Relaxed point defects in Ga2SeO6 (P42/mnm)

Each is one defect in a periodic cell, named by the atoms that it adds and removes. Nearby atoms may have rearranged, and its site needn't be the most stable one. Unless it was free, the lattice is the bulk crystal's, which may come from another functional.

One O vacancy (Ga20O59Se10, charge +2), loosely relaxed in r2SCAN:
89
Lattice="4.462 0 8.6962 4.462 -8.924 0 8.924 4.462 0" pbc="T T T"
O 3.155 -5.727 0.005
Se 4.489 -4.493 0.004
O 5.783 -3.222 0.002
O 10.267 -3.18 0.006
O 7.6 -1.29 0
Se 8.89 -0.007 0
O 5.302 -5.422 1.333
O 8.099 -3.619 1.346
O 12.632 -3.591 1.281
O 9.734 -0.841 1.347
O 3.483 0.796 1.328
O 8.054 0.836 1.346
O 9.791 3.674 1.279
O 9.757 -5.299 1.354
O 3.677 -3.662 1.361
Ga 2.253 -2.295 1.43
Ga 6.68 -2.222 1.443
Ga 11.161 -2.177 1.441
O 5.269 -0.814 1.355
Ga 6.878 -6.524 1.547
Ga 6.597 2.143 1.454
O 11.995 -5.863 2.934
Ga 4.488 -4.488 2.929
Ga 8.969 -4.394 2.926
Ga 13.422 -4.439 2.903
Ga 4.42 -0.023 2.925
Ga 8.919 -0.004 2.908
O 5.913 -7.489 2.975
O 5.86 -3.09 2.994
O 10.366 -3.069 2.975
O 3.066 -1.409 2.971
O 7.515 -1.39 2.997
O 12.002 -1.373 2.993
O 5.805 1.385 3.008
O 10.301 1.399 2.979
O 7.607 -5.8 3.083
O 9.913 -5.381 4.341
O 12.492 -3.486 4.324
Se 11.171 -2.22 4.349
O 9.852 -0.964 4.343
O 7.957 0.936 4.325
O 12.433 0.941 4.346
Se 6.706 2.244 4.311
Se 11.158 2.233 4.333
O 9.902 3.554 4.321
O 7.989 -7.986 4.371
Se 6.717 -6.681 4.386
O 5.423 -5.408 4.373
O 8.005 -3.496 4.366
Se 6.69 -2.237 4.353
O 5.39 -0.949 4.358
O 12.075 -5.809 5.612
O 7.564 -5.857 5.729
O 5.848 -3.078 5.712
O 10.35 -3.093 5.703
O 14.815 -3.064 5.733
O 7.5 -1.388 5.717
O 11.99 -1.384 5.705
O 5.893 1.444 5.723
O 10.262 1.386 5.662
O 11.983 3.06 5.725
Ga 8.957 -4.483 5.778
Ga 13.434 -4.413 5.761
Ga 4.502 0.018 5.785
Ga 8.879 -0.021 5.763
Ga 13.369 0.013 5.787
Ga 11.337 -6.529 7.146
Ga 11.059 2.145 7.209
O 14.225 -5.297 7.337
O 8.141 -3.66 7.338
O 12.566 -3.618 7.346
Ga 6.719 -2.293 7.259
Ga 11.145 -2.224 7.258
Ga 15.617 -2.179 7.276
O 9.726 -0.818 7.334
O 14.195 -0.837 7.35
O 12.515 0.84 7.348
O 8.166 -8.055 7.41
O 9.766 -5.421 7.371
O 5.332 -0.784 7.41
O 7.944 0.793 7.362
O 12.107 -5.763 8.693
Se 13.43 -4.421 8.694
O 7.65 -1.365 8.694
Se 8.864 -0.033 8.693
O 10.104 1.298 8.685
O 14.655 1.294 8.693
O 11.992 3.083 8.686
Se 13.191 4.255 8.693

One O vacancy (Ga20O59Se10, charge +1, atomic moments summing to 0.8 μB), loosely relaxed in r2SCAN:
89
Lattice="4.462 0 8.6962 4.462 -8.924 0 8.924 4.462 0" pbc="T T T"
O 3.153 -5.729 0.003
Se 4.471 -4.49 0.002
O 5.781 -3.224 0.001
O 10.249 -3.176 0.006
O 3.177 -1.343 -0.001
O 7.603 -1.288 0.001
Se 8.915 -0.013 0.001
O 10.224 1.259 0
O 5.288 -5.418 1.332
O 8.096 -3.62 1.345
O 3.488 0.805 1.329
O 8.075 0.833 1.346
O 9.754 -5.303 1.351
O 3.67 -3.646 1.36
O 12.55 -3.6 1.39
Ga 2.228 -2.266 1.445
Ga 6.681 -2.222 1.439
O 9.742 -0.863 1.351
O 5.268 -0.814 1.352
Ga 6.657 2.186 1.436
O 9.772 3.579 1.391
Ga 6.861 -6.528 1.538
Ga 11.182 -2.211 1.453
Ga 4.474 -4.476 2.929
Ga 8.969 -4.403 2.922
Ga 13.413 -4.447 2.905
Ga 4.425 -0.015 2.92
Ga 8.927 -0.015 2.91
O 5.908 -7.488 2.97
O 11.989 -5.864 2.963
O 5.865 -3.091 2.985
O 10.342 -3.058 2.997
O 3.082 -1.42 2.991
O 7.521 -1.393 2.988
O 11.984 -1.357 3.01
O 5.819 1.389 2.988
O 10.32 1.368 3.003
O 7.596 -5.792 3.067
O 9.899 -5.387 4.342
O 12.48 -3.484 4.337
Se 6.697 -2.237 4.346
O 5.402 -0.947 4.343
O 7.964 0.935 4.326
Se 6.699 2.237 4.312
Se 11.157 2.225 4.345
O 9.896 3.544 4.333
O 7.992 -7.973 4.355
Se 6.71 -6.678 4.372
O 5.411 -5.409 4.356
O 8.01 -3.496 4.353
Se 11.165 -2.219 4.356
O 9.849 -0.962 4.359
O 12.444 0.938 4.361
O 12.066 -5.808 5.618
O 7.54 -5.836 5.709
O 5.869 -3.097 5.692
O 10.343 -3.091 5.714
O 14.796 -3.053 5.708
O 7.52 -1.397 5.701
O 11.984 -1.381 5.713
O 5.889 1.436 5.715
O 10.278 1.388 5.695
O 11.983 3.057 5.707
Ga 8.946 -4.477 5.775
Ga 13.431 -4.417 5.761
Ga 4.487 0.005 5.781
Ga 8.887 -0.007 5.768
Ga 13.381 0.003 5.789
Ga 11.318 -6.533 7.144
Ga 11.116 2.191 7.236
O 8.084 -8.066 7.301
O 14.22 -5.298 7.339
O 8.134 -3.646 7.337
O 12.563 -3.619 7.344
Ga 6.693 -2.264 7.251
Ga 11.145 -2.223 7.263
Ga 15.638 -2.215 7.264
O 5.31 -0.882 7.299
O 14.202 -0.858 7.345
O 9.726 -0.817 7.339
O 9.752 -5.419 7.365
O 7.945 0.803 7.361
O 12.536 0.838 7.353
O 12.092 -5.761 8.688
Se 13.433 -4.419 8.693
Se 8.869 -0.02 8.693
O 10.124 1.308 8.689
O 12.046 3.145 8.69
Se 13.3 4.357 8.692

One Ga vacancy (Ga19O60Se10, charge -3), loosely relaxed in r2SCAN:
89
Lattice="4.462 0 8.6962 4.462 -8.924 0 8.924 4.462 0" pbc="T T T"
Se 4.439 -4.452 -0.001
Se 4.474 0.008 0.008
Se 8.94 -0.015 0.002
O 5.759 1.291 0.022
O 10.229 1.264 0.002
Se 13.389 -4.456 0.1
O 9.764 -5.294 1.32
O 3.613 -3.598 1.341
O 8.075 -3.626 1.324
O 12.535 -3.609 1.301
O 9.768 -0.871 1.341
O 9.777 3.621 1.306
O 5.284 -5.284 1.352
Ga 11.2 -2.295 1.434
Ga 6.697 -2.234 1.433
O 5.311 -0.84 1.359
O 3.622 0.833 1.354
O 8.097 0.815 1.359
Ga 6.637 -6.735 1.462
Ga 2.179 -2.164 1.454
Ga 6.749 2.279 1.471
Ga 4.424 -4.459 2.914
Ga 8.938 -4.465 2.887
Ga 4.449 -0.002 2.927
Ga 8.961 -0.003 2.92
O 5.867 -7.521 3.038
O 11.985 -5.871 3.045
O 7.549 -5.828 2.969
O 5.845 -3.063 2.988
O 10.258 -3.037 2.975
O 3.127 -1.429 2.993
O 7.537 -1.395 2.99
O 11.944 -1.351 2.978
O 10.366 1.347 2.989
O 5.837 1.363 2.98
Se 6.672 -6.707 4.31
O 5.395 -5.37 4.346
O 9.836 -5.401 4.35
O 7.96 -3.523 4.337
O 12.366 -3.461 4.325
Se 11.169 -2.259 4.346
Se 6.693 -2.231 4.35
Se 6.713 2.24 4.317
O 9.943 3.452 4.335
O 8.009 -7.985 4.368
O 9.852 -0.954 4.356
O 5.427 -0.94 4.36
O 7.994 0.905 4.356
O 12.461 0.946 4.359
Se 11.144 2.253 4.364
Ga 13.384 -4.467 5.584
O 11.998 -5.852 5.692
O 7.512 -5.849 5.69
O 5.858 -3.072 5.71
O 14.763 -3.069 5.683
O 10.255 -3.044 5.723
O 7.543 -1.401 5.71
O 11.959 -1.354 5.726
O 10.359 1.342 5.739
O 5.869 1.396 5.695
O 12.053 3.034 5.734
Ga 8.909 -4.463 5.772
Ga 4.469 0.004 5.818
Ga 8.947 -0.004 5.785
Ga 13.374 -0.006 5.781
Ga 15.629 -2.265 7.24
Ga 11.158 -2.248 7.249
O 8.091 -8.082 7.336
Ga 11.158 -6.685 7.251
O 9.749 -5.289 7.338
O 14.207 -5.307 7.291
O 8.072 -3.61 7.336
O 12.533 -3.644 7.286
Ga 6.67 -2.204 7.273
O 14.229 -0.851 7.333
O 5.315 -0.824 7.345
O 8.1 0.842 7.341
Ga 11.153 2.242 7.272
O 9.775 -0.835 7.358
O 12.559 0.828 7.359
Se 13.376 -4.472 8.641
O 10.233 -7.602 8.683
O 12.087 -5.754 8.691
O 7.615 -5.726 8.68
O 10.208 -3.169 8.692
O 14.645 -3.167 8.663
O 7.666 -1.295 8.694
O 12.099 -1.304 8.69
O 12.085 3.149 8.691

One Ga vacancy (Ga19O60Se10, charge -2, atomic moments summing to 0.9 μB), loosely relaxed in r2SCAN:
89
Lattice="4.462 0 8.6962 4.462 -8.924 0 8.924 4.462 0" pbc="T T T"
Se 4.473 0.007 0.006
Se 8.937 -0.014 0.002
O 5.758 1.29 0.022
O 10.227 1.266 0.003
O 7.622 3.158 0
Se 13.389 -4.458 0.084
O 9.763 -5.297 1.324
O 3.616 -3.601 1.34
O 8.08 -3.623 1.325
O 12.537 -3.615 1.305
O 9.766 -0.868 1.342
O 9.765 3.614 1.309
O 5.285 -5.293 1.352
Ga 11.196 -2.285 1.433
Ga 6.697 -2.234 1.433
O 5.307 -0.842 1.357
O 3.623 0.835 1.356
O 8.095 0.823 1.359
Ga 6.645 -6.731 1.462
Ga 2.189 -2.173 1.45
Ga 6.741 2.275 1.473
Ga 4.431 -4.456 2.909
Ga 8.932 -4.462 2.888
Ga 4.457 -0.006 2.923
Ga 8.953 -0.005 2.915
O 5.862 -7.532 3.045
O 7.543 -5.832 2.973
O 5.847 -3.066 2.989
O 10.269 -3.042 2.979
O 3.12 -1.425 2.994
O 7.534 -1.393 2.989
O 11.948 -1.352 2.982
O 5.842 1.367 2.984
O 10.361 1.35 2.991
O 11.986 -5.858 3.053
Se 6.678 -6.704 4.319
O 5.396 -5.38 4.342
O 9.835 -5.405 4.347
O 7.966 -3.521 4.337
O 12.377 -3.457 4.316
Se 6.693 -2.231 4.347
Se 11.163 -2.249 4.346
Se 6.707 2.239 4.326
O 9.937 3.453 4.326
O 8.007 -7.982 4.361
O 9.852 -0.953 4.355
O 5.421 -0.942 4.36
O 7.992 0.914 4.352
O 12.462 0.945 4.357
Se 11.149 2.245 4.361
Ga 13.384 -4.467 5.598
O 7.513 -5.849 5.692
O 11.997 -5.845 5.691
O 5.861 -3.076 5.707
O 10.268 -3.051 5.717
O 14.765 -3.075 5.683
O 7.539 -1.398 5.707
O 11.966 -1.359 5.72
O 10.353 1.346 5.731
O 5.869 1.395 5.698
O 12.039 3.043 5.729
Ga 8.91 -4.461 5.773
Ga 4.471 0.003 5.814
Ga 8.94 -0.004 5.787
Ga 13.378 -0.003 5.783
Ga 15.627 -2.262 7.243
O 8.093 -8.081 7.336
Ga 11.161 -6.681 7.253
O 9.749 -5.296 7.337
O 14.21 -5.308 7.296
O 8.076 -3.611 7.336
O 12.539 -3.638 7.29
Ga 6.676 -2.21 7.269
Ga 11.158 -2.247 7.252
O 5.31 -0.831 7.344
O 14.228 -0.849 7.334
O 8.098 0.845 7.342
Ga 11.147 2.237 7.272
O 9.773 -0.836 7.354
O 12.559 0.836 7.358
Se 13.376 -4.471 8.645
O 10.231 -7.614 8.689
O 12.087 -5.753 8.692
O 7.616 -5.729 8.681
Se 8.905 -4.454 8.694
O 10.212 -3.174 8.692
O 14.653 -3.172 8.668
O 7.658 -1.29 8.693
O 12.097 -1.298 8.69

One Se vacancy (Ga20O60Se9, charge -6), loosely relaxed in r2SCAN:
89
Lattice="4.462 0 8.6962 4.462 -8.924 0 8.924 4.462 0" pbc="T T T"
O 3.262 -1.332 0.009
Se 4.452 -0.02 0.022
Se 8.966 -0.024 0.001
O 5.709 1.223 0.012
O 10.247 1.193 0.004
O 7.543 3.014 0.001
Ga 6.649 -6.733 1.389
O 9.753 -5.274 1.37
O 5.282 -5.216 1.363
O 3.594 -3.56 1.365
O 8.065 -3.592 1.366
Ga 11.218 -2.296 1.441
Ga 6.697 -2.225 1.436
O 5.321 -0.868 1.401
O 9.792 -0.9 1.366
O 3.638 0.805 1.401
O 8.104 0.758 1.377
Ga 6.748 2.275 1.407
O 12.433 -3.548 1.473
Ga 2.183 -2.161 1.467
O 9.858 3.518 1.476
Ga 13.39 -4.463 2.642
O 7.52 -5.844 2.936
Ga 8.913 -4.461 2.89
Ga 4.42 -4.419 2.912
Ga 8.969 -0.025 2.924
O 5.847 -7.517 2.992
O 11.995 -5.868 3.029
O 5.852 -3.06 2.985
O 10.229 -3.005 3.042
O 7.556 -1.398 2.986
O 11.938 -1.319 3.038
Ga 4.475 -0.005 2.967
O 5.865 1.384 2.972
O 3.154 -1.451 3.068
O 10.381 1.314 3.062
O 7.983 -7.963 4.349
Se 6.695 -6.705 4.306
O 5.38 -5.39 4.292
O 9.84 -5.385 4.339
O 7.972 -3.532 4.306
O 12.398 -3.525 4.325
Se 6.691 -2.218 4.349
Se 11.16 -2.245 4.345
Se 6.694 2.23 4.347
O 9.868 3.5 4.345
O 5.453 -0.938 4.368
O 9.878 -0.931 4.387
O 8.011 0.922 4.353
O 12.47 0.927 4.401
Se 11.156 2.241 4.384
O 7.468 -5.778 5.63
O 14.697 -3.012 5.624
O 11.986 -5.847 5.721
Ga 13.376 -4.458 5.725
O 5.911 -3.143 5.656
O 10.294 -3.066 5.707
O 7.623 -1.459 5.651
O 11.998 -1.403 5.708
O 5.855 1.404 5.663
O 12.004 3.052 5.7
Ga 8.882 -4.438 5.768
Ga 8.938 -0.002 5.803
Ga 13.43 -0.044 5.78
O 10.331 1.382 5.756
Ga 4.459 -0.001 6.051
O 7.991 -7.98 7.216
Ga 15.668 -2.301 7.227
O 5.422 -0.91 7.22
Ga 11.102 -6.739 7.285
O 14.212 -5.268 7.292
O 9.746 -5.221 7.316
O 8.058 -3.563 7.326
O 12.53 -3.595 7.292
Ga 6.631 -2.167 7.252
Ga 11.153 -2.238 7.257
O 9.786 -0.871 7.327
O 14.256 -0.904 7.328
O 8.097 0.812 7.323
O 12.567 0.753 7.329
Ga 11.201 2.27 7.305
O 10.307 -7.477 8.691
O 7.602 -5.655 8.689
O 12.14 -5.686 8.681
Se 8.884 -4.439 8.691
Se 13.397 -4.443 8.671
O 10.199 -3.147 8.695
O 14.589 -3.132 8.684
O 12.113 -1.316 8.694

One Se vacancy (Ga20O60Se9, charge -5, atomic moments summing to 0.8 μB), loosely relaxed in r2SCAN:
89
Lattice="4.462 0 8.6962 4.462 -8.924 0 8.924 4.462 0" pbc="T T T"
O 5.739 -3.152 -0.001
O 3.253 -1.328 0.008
Se 4.453 -0.016 0.019
Se 8.966 -0.021 0.002
O 5.715 1.232 0.011
O 10.252 1.2 0.004
O 7.558 3.058 0.006
Ga 6.654 -6.729 1.388
O 9.757 -5.278 1.363
O 5.282 -5.237 1.355
O 3.603 -3.568 1.363
O 8.066 -3.6 1.359
Ga 11.215 -2.293 1.442
Ga 6.696 -2.225 1.436
O 5.319 -0.859 1.392
O 9.785 -0.895 1.365
O 3.634 0.81 1.391
O 8.105 0.775 1.371
Ga 6.74 2.264 1.408
O 12.455 -3.548 1.453
Ga 2.183 -2.166 1.465
O 9.847 3.528 1.46
Ga 13.391 -4.463 2.67
O 7.522 -5.846 2.941
Ga 8.915 -4.463 2.891
Ga 4.428 -4.427 2.912
Ga 8.963 -0.023 2.923
O 5.85 -7.518 2.987
O 11.993 -5.868 3.022
O 5.852 -3.06 2.985
O 10.239 -3.014 3.035
O 7.552 -1.396 2.986
O 11.944 -1.327 3.033
Ga 4.472 -0.004 2.964
O 5.863 1.386 2.976
O 3.143 -1.445 3.059
O 10.374 1.322 3.056
Se 6.696 -6.705 4.31
O 5.385 -5.393 4.298
O 9.845 -5.388 4.34
O 7.974 -3.53 4.309
O 12.405 -3.526 4.324
Se 6.69 -2.217 4.349
Se 11.16 -2.245 4.345
Se 6.694 2.23 4.347
O 9.867 3.502 4.342
O 7.984 -7.965 4.351
O 5.445 -0.937 4.368
O 9.876 -0.933 4.384
O 8.005 0.925 4.352
O 12.466 0.929 4.395
Se 11.154 2.242 4.382
O 7.476 -5.785 5.637
O 14.708 -3.019 5.633
O 11.988 -5.849 5.717
Ga 13.379 -4.459 5.729
O 5.905 -3.135 5.661
O 10.298 -3.068 5.707
O 7.611 -1.449 5.659
O 11.998 -1.403 5.708
O 5.857 1.405 5.67
O 12 3.055 5.705
Ga 8.887 -4.44 5.769
Ga 8.935 0 5.802
Ga 13.422 -0.037 5.781
O 10.329 1.383 5.752
Ga 4.459 -0.001 6.021
O 8.004 -7.991 7.232
Ga 15.667 -2.297 7.228
O 5.396 -0.913 7.239
Ga 11.11 -6.727 7.284
O 14.217 -5.273 7.301
O 9.746 -5.238 7.321
O 8.065 -3.568 7.328
O 12.531 -3.604 7.301
Ga 6.635 -2.17 7.252
Ga 11.153 -2.239 7.257
O 9.784 -0.863 7.334
O 14.248 -0.896 7.329
O 8.093 0.815 7.329
O 12.568 0.774 7.337
Ga 11.197 2.266 7.305
O 10.294 -7.519 8.687
O 7.598 -5.663 8.689
O 12.135 -5.695 8.682
Se 8.884 -4.443 8.69
Se 13.398 -4.447 8.674
O 14.597 -3.135 8.685
O 12.111 -1.312 8.693

One interstitial Ga atom (Ga21O60Se10, charge +3), loosely relaxed in r2SCAN:
91
Lattice="4.462 0 8.6962 4.462 -8.924 0 8.924 4.462 0" pbc="T T T"
O 7.723 -5.746 0.015
O 7.596 3.117 0.011
O 3.331 -5.866 0.059
O 5.55 1.389 0.09
O 3.554 -3.636 1.336
O 8.097 -3.6 1.335
O 5.328 -0.865 1.328
O 9.778 -0.795 1.344
O 3.462 0.596 1.346
O 9.714 3.572 1.332
O 9.775 -5.284 1.391
O 5.406 -5.097 1.356
O 12.548 -3.626 1.384
Ga 2.168 -2.278 1.44
Ga 6.712 -2.223 1.43
Ga 11.053 -2.173 1.442
O 8.043 0.749 1.353
Ga 5.082 -6.845 1.498
Ga 8.416 -6.611 1.522
Ga 6.802 2.137 1.463
Ga 4.424 -4.329 2.94
O 12.101 -1.444 2.944
Ga 4.456 -0.181 2.925
Ga 8.913 -0.028 2.929
O 5.673 1.439 2.919
O 5.792 -7.591 3.013
O 7.577 -5.84 2.993
Ga 13.353 -4.643 2.968
Ga 8.915 -4.302 2.969
O 5.823 -3.012 2.998
O 10.302 -3.012 2.99
O 3.058 -1.49 3.002
O 7.57 -1.439 3.004
O 10.23 1.406 3.017
O 7.516 2.979 3.012
O 7.915 -8.039 4.295
Se 6.688 -6.703 4.339
O 5.455 -5.38 4.304
O 9.896 -5.354 4.339
O 12.394 -3.59 4.329
O 9.935 -0.906 4.343
O 7.843 0.871 4.334
Se 11.088 -6.708 4.393
O 7.934 -3.547 4.385
Se 6.694 -2.23 4.36
Se 11.181 -2.235 4.354
O 5.443 -0.906 4.366
O 12.362 0.872 4.378
Se 11.118 2.191 4.375
O 9.884 3.515 4.378
O 10.216 -7.493 5.733
O 7.578 -5.903 5.692
O 11.997 -5.907 5.716
O 5.805 -3.059 5.68
O 10.295 -3.043 5.691
O 14.75 -3.042 5.689
O 7.547 -1.436 5.714
O 12.058 -1.445 5.69
Ga 4.402 -0.008 5.748
O 10.228 1.398 5.72
O 11.986 3.004 5.705
Ga 8.947 -4.494 5.791
Ga 13.371 -4.456 5.767
Ga 8.875 -0.007 5.763
Ga 13.398 -0.028 5.782
Ga 6.651 -2.291 7.237
Ga 11.151 -2.209 7.235
Ga 15.653 -2.227 7.241
O 8.005 -8.187 7.332
Ga 11.158 -6.696 7.313
O 14.261 -5.23 7.331
O 8.015 -3.696 7.323
O 12.511 -3.621 7.323
O 5.282 -0.886 7.305
O 9.801 -0.795 7.325
O 14.277 -0.817 7.343
O 12.474 0.785 7.346
Ga 11.081 2.194 7.265
O 9.825 -5.245 7.378
O 8.004 0.756 7.364
Se 13.395 -4.365 8.632
Se 13.347 4.328 8.616
O 10.121 -7.694 8.667
Se 8.921 -4.37 8.669
O 10.145 -3.082 8.671
O 14.676 -3.139 8.694
O 7.654 -1.414 8.666
O 12.142 -1.344 8.678
Se 8.877 -0.132 8.664
Se 13.37 -0.02 8.671
O 14.596 1.308 8.685

One interstitial Ga atom (Ga21O60Se10, charge +1), loosely relaxed in r2SCAN:
91
Lattice="4.462 0 8.6962 4.462 -8.924 0 8.924 4.462 0" pbc="T T T"
O 3.243 -5.824 0.003
Se 4.467 -4.473 0.002
O 5.679 -3.093 0.004
O 10.183 -3.142 0.002
O 3.056 -1.633 0
O 7.656 -1.365 0.001
Se 8.867 -0.04 0.004
O 10.071 1.256 0
O 9.818 3.739 1.286
O 9.812 -5.281 1.353
O 5.363 -5.237 1.358
O 3.579 -3.736 1.372
O 8.078 -3.683 1.352
O 12.456 -3.647 1.359
Ga 11.126 -2.187 1.446
O 9.759 -0.831 1.359
O 8.029 0.781 1.37
Ga 6.753 -6.532 1.522
Ga 2.17 -2.435 1.452
Ga 6.751 -2.314 1.479
O 5.58 -0.766 1.488
O 3.4 0.852 1.505
Ga 6.752 2.272 1.48
Ga 4.47 -4.474 2.941
Ga 8.948 -4.432 2.928
Ga 13.426 -4.415 2.911
Ga 4.383 0.03 2.913
Ga 8.903 -0.034 2.932
O 5.779 -7.408 3.025
O 12.064 -5.864 2.984
O 5.824 -3.054 3.013
O 10.274 -3.015 2.991
O 3.09 -1.468 2.951
O 7.606 -1.472 3.031
O 12.011 -1.408 2.994
O 10.234 1.41 3.011
O 5.797 1.467 2.974
O 7.566 -5.811 3.071
Se 11.144 -6.671 4.316
O 9.924 -5.327 4.323
O 12.406 -3.554 4.32
Se 11.154 -2.229 4.345
O 5.445 -0.882 4.332
O 7.9 0.905 4.319
O 12.376 0.896 4.345
Se 11.16 2.238 4.332
O 9.944 3.59 4.319
O 7.914 -8.008 4.366
Se 6.678 -6.67 4.378
O 5.441 -5.34 4.379
O 7.937 -3.553 4.377
Se 6.692 -2.23 4.358
O 9.896 -0.899 4.379
O 12.045 -5.826 5.621
O 10.236 -7.405 5.663
O 7.559 -5.88 5.722
O 10.3 -3.066 5.691
O 5.762 -3.045 5.688
O 14.734 -3.02 5.717
O 12.065 -1.475 5.677
O 7.523 -1.449 5.743
O 10.266 1.465 5.684
O 12.068 3.059 5.669
Ga 8.932 -4.475 5.764
Ga 13.416 -4.44 5.751
Ga 4.511 0.044 5.758
Ga 8.845 0.032 5.777
Ga 13.34 -0.022 5.784
Ga 11.211 -6.535 7.169
Ga 6.631 -2.43 7.242
Ga 11.21 -2.319 7.226
O 10.038 -0.771 7.205
O 7.864 0.853 7.185
Ga 11.21 2.277 7.182
O 7.995 -8.11 7.32
O 14.276 -5.28 7.325
O 9.825 -5.236 7.341
O 8.04 -3.734 7.332
O 12.544 -3.685 7.337
Ga 15.585 -2.194 7.264
O 14.219 -0.829 7.347
O 12.485 0.787 7.329
O 5.356 -0.722 7.394
O 10.147 -7.516 8.691
O 12.173 -5.778 8.692
Se 13.433 -4.476 8.69
Se 17.68 -4.436 8.685
Se 9.467 -0.061 8.693
Ga 6.996 0.081 8.694
O 10.358 1.4 8.684
O 12.136 3.138 8.683

One interstitial Ga atom (Ga21O60Se10, charge +2, atomic moments summing to 0.9 μB), loosely relaxed in r2SCAN:
91
Lattice="4.462 0 8.6962 4.462 -8.924 0 8.924 4.462 0" pbc="T T T"
O 3.262 -5.846 0
Se 4.474 -4.478 0.001
O 5.664 -3.079 0.001
O 10.178 -3.118 0.001
O 7.657 -1.358 -0.001
Se 8.863 -0.023 0
O 8.069 -3.688 1.349
O 9.829 3.75 1.275
O 9.829 -5.262 1.357
O 5.38 -5.217 1.358
O 3.571 -3.756 1.365
O 12.433 -3.664 1.367
Ga 11.12 -2.171 1.448
O 5.513 -0.755 1.437
O 9.767 -0.801 1.351
O 3.475 0.801 1.406
O 8.011 0.788 1.361
Ga 6.758 -6.519 1.5
Ga 2.195 -2.45 1.455
Ga 6.74 -2.308 1.461
Ga 6.736 2.27 1.499
Ga 4.473 -4.474 2.937
Ga 8.956 -4.434 2.928
Ga 13.429 -4.419 2.926
O 3.088 -1.464 2.942
Ga 4.401 0.007 2.928
Ga 8.896 -0.028 2.922
O 5.829 -7.439 2.985
O 12.076 -5.876 2.996
O 5.813 -3.038 3.005
O 10.276 -3.016 2.993
O 7.583 -1.461 3.013
O 12.02 -1.414 2.996
O 10.226 1.422 3.009
O 5.798 1.457 2.989
O 7.596 -5.84 3.05
Se 11.159 -6.681 4.332
O 9.941 -5.339 4.341
O 12.415 -3.55 4.33
Se 11.155 -2.228 4.344
O 5.448 -0.882 4.335
O 7.902 0.887 4.334
O 12.368 0.893 4.337
Se 11.157 2.238 4.331
O 9.953 3.598 4.328
O 7.932 -8.015 4.361
Se 6.694 -6.674 4.368
O 5.449 -5.354 4.363
O 7.932 -3.556 4.366
Se 6.688 -2.233 4.356
O 9.895 -0.9 4.365
O 12.075 -5.857 5.645
O 10.282 -7.434 5.711
O 7.575 -5.886 5.712
O 10.292 -3.05 5.694
O 5.761 -3.048 5.682
O 14.741 -3.014 5.707
O 12.044 -1.457 5.689
O 7.526 -1.45 5.747
O 10.259 1.461 5.685
O 12.073 3.05 5.671
Ga 8.936 -4.472 5.762
Ga 13.422 -4.436 5.76
Ga 4.512 0.041 5.76
Ga 8.87 0.001 5.757
Ga 13.338 -0.019 5.775
Ga 11.222 -6.519 7.197
Ga 6.655 -2.448 7.232
Ga 11.202 -2.312 7.237
Ga 11.197 2.275 7.176
O 7.969 -8.127 7.319
O 14.292 -5.26 7.33
O 9.844 -5.216 7.34
O 8.033 -3.754 7.332
O 12.534 -3.689 7.343
Ga 15.578 -2.172 7.255
O 9.975 -0.759 7.253
O 14.225 -0.799 7.345
O 7.941 0.798 7.283
O 12.469 0.792 7.333
O 5.367 -0.712 7.41
O 10.142 -7.474 8.692
O 12.205 -5.802 8.695
Se 13.441 -4.459 8.694
Se 17.625 -4.44 8.69
O 7.582 -1.606 8.693
Ga 6.835 0.023 8.693
Se 9.375 0.01 8.69
O 14.534 1.3 8.693
O 10.293 1.424 8.688
O 12.126 3.117 8.688

One interstitial Se atom (Ga20O60Se11, charge +6), loosely relaxed in r2SCAN:
91
Lattice="4.462 0 8.6962 4.462 -8.924 0 8.924 4.462 0" pbc="T T T"
O 3.11 -5.641 0.014
O 10.281 -3.178 0.036
O 7.563 -1.274 0.006
O 5.91 -7.874 0.101
O 2.992 -1.082 0.124
O 12.542 -3.643 1.281
O 3.759 -3.55 1.35
O 5.305 -0.826 1.271
O 8.087 0.881 1.334
O 3.666 1.004 1.332
O 9.707 3.446 1.331
O 5.192 -5.366 1.351
O 9.748 -5.345 1.352
O 8.128 -3.648 1.368
Ga 6.709 -2.315 1.426
Ga 11.146 -2.146 1.449
O 9.719 -0.811 1.353
Se 2.225 -0.007 1.404
Ga 6.808 -6.167 1.488
Ga 2.136 -2.768 1.467
Ga 6.685 2.231 1.479
O 5.963 -7.811 2.567
O 2.965 -1.12 2.587
Ga 4.465 -4.465 2.931
Ga 9.046 -4.408 2.933
Ga 13.173 -4.413 2.945
Ga 8.8 -0.053 2.903
Ga 4.67 -0.048 2.927
O 11.958 -5.839 3.001
O 5.891 -3.169 2.99
O 10.442 -3.1 2.988
O 7.41 -1.373 2.98
O 11.956 -1.295 2.999
O 5.882 1.377 3.006
O 7.559 -5.79 3.109
O 10.274 1.348 3.079
O 8.022 -7.93 4.313
O 5.388 -5.571 4.304
O 8.063 -3.459 4.346
Se 6.689 -2.302 4.337
Se 11.156 -2.177 4.349
O 9.773 -1.01 4.322
O 7.984 0.96 4.344
O 12.441 1.111 4.285
O 9.843 3.507 4.303
Se 11.158 -6.687 4.381
O 9.854 -5.44 4.373
O 12.568 -3.389 4.368
O 5.291 -1.065 4.353
Se 6.834 -6.61 4.51
Se 11.013 2.181 4.465
O 12.016 -5.815 5.686
O 5.864 -3.192 5.659
O 10.413 -3.096 5.693
O 14.896 -3.095 5.726
O 7.41 -1.391 5.722
O 11.936 -1.29 5.678
Ga 8.841 -0.083 5.731
Ga 4.464 0.009 5.741
O 10.268 1.328 5.745
O 5.899 1.361 5.738
O 11.9 3.124 5.686
O 7.558 -5.751 5.787
Ga 8.994 -4.399 5.796
Ga 13.43 -4.429 5.787
Ga 13.344 0.001 5.77
Ga 11.24 -6.651 7.23
Ga 6.586 -2.305 7.215
Ga 11.229 -2.286 7.244
Ga 11.151 2.236 7.241
O 8.107 -7.979 7.317
O 14.246 -5.301 7.343
O 12.655 -3.566 7.341
Ga 15.565 -2.144 7.318
O 9.724 -0.963 7.304
O 5.17 -0.892 7.325
O 14.125 -0.88 7.329
O 8.17 0.844 7.336
O 12.528 0.862 7.327
O 9.728 -5.379 7.363
O 8.152 -3.517 7.363
O 12.116 -5.693 8.637
Se 17.629 -4.491 8.575
Se 9.139 0.015 8.563
O 14.658 1.219 8.629
Se 8.943 -4.453 8.659
Se 13.469 -4.421 8.687
O 10.3 -3.268 8.686
Se 13.296 -0.038 8.672
O 10.278 1.278 8.682
O 12.014 3.181 8.693
